Relaxed surfaces of LiGaO2 (R-3m)

Miller indices refer to the conventional cell with roughly a = 2.9 Å, c = 14.5 Å. A slab's termination, or an adsorbate's site, needn't be the most stable one. Unless it was free, the lattice is the bulk crystal's, which may come from another functional.

A (10-14) slab (7 Ga, 7 Li and 14 O atoms), relaxed in r2SCAN+D3(BJ):
28
Lattice="2.897 0 0 0 5.8224 0 0 0 26.5116" pbc="T T F"
O 0 3.081 6.98
Li 1.448 1.543 7.061
O 0 5.711 7.133
Ga 1.448 4.318 7.171
Ga 0 0.032 9.132
O 1.448 4.484 9.126
O 1.448 1.391 9.195
Li 0 2.931 9.169
O 0 0.115 11.13
Ga 1.448 1.465 11.203
Li 1.448 4.381 11.197
O 0 2.828 11.267
O 1.448 1.549 13.193
Li 0 0 13.256
Ga 0 2.911 13.256
O 1.448 4.274 13.318
O 0 2.995 15.244
Li 1.448 1.441 15.315
Ga 1.448 4.357 15.308
O 0 5.707 15.382
Li 0 2.892 17.342
O 1.448 4.431 17.316
O 1.448 1.338 17.385
Ga 0 5.791 17.38
Ga 1.448 1.504 19.34
O 0 0.111 19.378
O 0 2.742 19.531
Li 1.448 4.279 19.451

A (10-17) slab (14 Ga, 14 Li and 28 O atoms), relaxed in r2SCAN+D3(BJ):
56
Lattice="5.794 0 0 -1.4485 7.5485 0 0 0 25.1472" pbc="T T F"
Li 4.346 7.138 7.114
O -0.039 5.935 7.505
O 2.94 5.929 7.502
Ga 1.45 4.686 7.895
Ga 4.35 4.603 7.972
O 0.022 3.391 8.074
O 2.883 3.395 8.098
Li 4.292 2.008 8.633
Li 1.475 2.058 8.628
O -0.002 0.456 8.99
O 2.901 0.483 9.102
Ga 0.019 6.7 9.353
Ga 2.882 6.693 9.359
O 1.449 5.37 9.74
O 4.348 5.369 9.773
Li 0.014 3.905 10.243
Li 2.883 3.912 10.244
O 1.442 2.426 10.675
O 4.353 2.426 10.666
Ga 0 1.088 10.964
Ga 2.897 1.085 10.977
O -0.013 7.322 11.268
O 2.911 7.321 11.273
Li 1.441 5.841 11.779
Li 4.354 5.845 11.762
O 0.004 4.364 12.279
O 2.893 4.362 12.28
Ga 1.445 3.031 12.58
Ga 4.349 3.04 12.567
O -0.004 1.708 12.869
O 2.9 1.71 12.867
Li 1.44 0.226 13.385
Li 4.353 0.23 13.368
O 1.435 6.299 13.874
O 4.358 6.297 13.88
Ga 0 4.983 14.183
Ga 2.897 4.986 14.17
O 1.441 3.646 14.481
O 4.352 3.646 14.473
Li -0.014 2.166 14.904
Li 2.911 2.159 14.903
O 1.446 0.703 15.374
O 4.345 0.701 15.408
Ga 1.464 6.927 15.789
Ga 4.327 6.92 15.794
O 2.893 5.588 16.045
O 0.002 5.615 16.157
Li 4.319 4.014 16.519
Li 1.502 4.064 16.514
O 2.911 2.676 17.049
O -0.022 2.68 17.074
Ga 1.444 1.469 17.175
Ga 4.344 1.385 17.252
O 0.039 0.137 17.643
O 2.854 0.143 17.645
Li -0.001 6.482 18.033

A (0001) slab (6 Ga, 6 Li and 12 O atoms), relaxed in r2SCAN+D3(BJ):
24
Lattice="2.897 0 0 0 5.0177 0 0 0 28.3565" pbc="T T F"
Li 0 0.056 7.41
O 1.448 4.226 8.281
O 0 1.632 8.377
Ga 0 3.313 9.342
Ga 1.448 0.855 9.467
O 1.448 2.535 10.481
O 0 4.984 10.489
Li 0 1.691 11.81
Li 1.448 4.165 11.776
O 1.448 0.838 13.098
O 0 3.344 13.102
Ga 0 0 14.178
Ga 1.448 2.509 14.178
O 0 1.674 15.254
O 1.448 4.18 15.258
Li 0 3.327 16.547
Li 1.448 0.853 16.58
O 0 0.033 17.868
O 1.448 2.483 17.876
Ga 1.448 4.163 18.889
Ga 0 1.705 19.014
O 0 3.386 19.979
O 1.448 0.791 20.076
Li 0 4.962 20.947

A (10-14) slab (10 Ga, 10 Li and 20 O atoms), relaxed in r2SCAN+D3(BJ) with the first 14 atoms held:
40
Lattice="2.897 0 0 0 5.8224 0 0 0 32.6719" pbc="T T F"
Li 0 0 13.256
Ga 0 2.911 13.256
O 1.448 4.274 13.321
O 0 2.99 15.244
Li 1.448 1.441 15.309
Ga 1.448 4.353 15.309
O 0 5.715 15.375
O 1.448 4.432 17.297
O 1.448 1.334 17.428
Li 0 2.883 17.363
Ga 0 5.794 17.363
O 0 0.051 19.351
Ga 1.448 1.413 19.416
Li 1.448 4.324 19.416
O 0 3.083 6.982
Li 1.448 1.546 7.062
O 0 5.713 7.134
Ga 1.448 4.32 7.173
Ga 0 0.032 9.132
O 1.448 4.485 9.128
O 1.448 1.392 9.196
Li 0 2.932 9.172
O 0 0.116 11.131
Ga 1.448 1.466 11.203
Li 1.448 4.382 11.198
O 0 2.829 11.268
O 1.448 1.549 13.192
O 0 2.776 19.48
O 1.448 1.496 21.404
Ga 0 2.858 21.469
O 1.448 4.209 21.541
Li 0 5.764 21.474
Li 1.448 1.392 23.5
O 0 2.932 23.476
Ga 1.448 4.292 23.54
O 0 5.662 23.544
Ga 0 0.005 25.499
O 1.448 4.434 25.537
Li 0 2.778 25.61
O 1.448 1.241 25.69
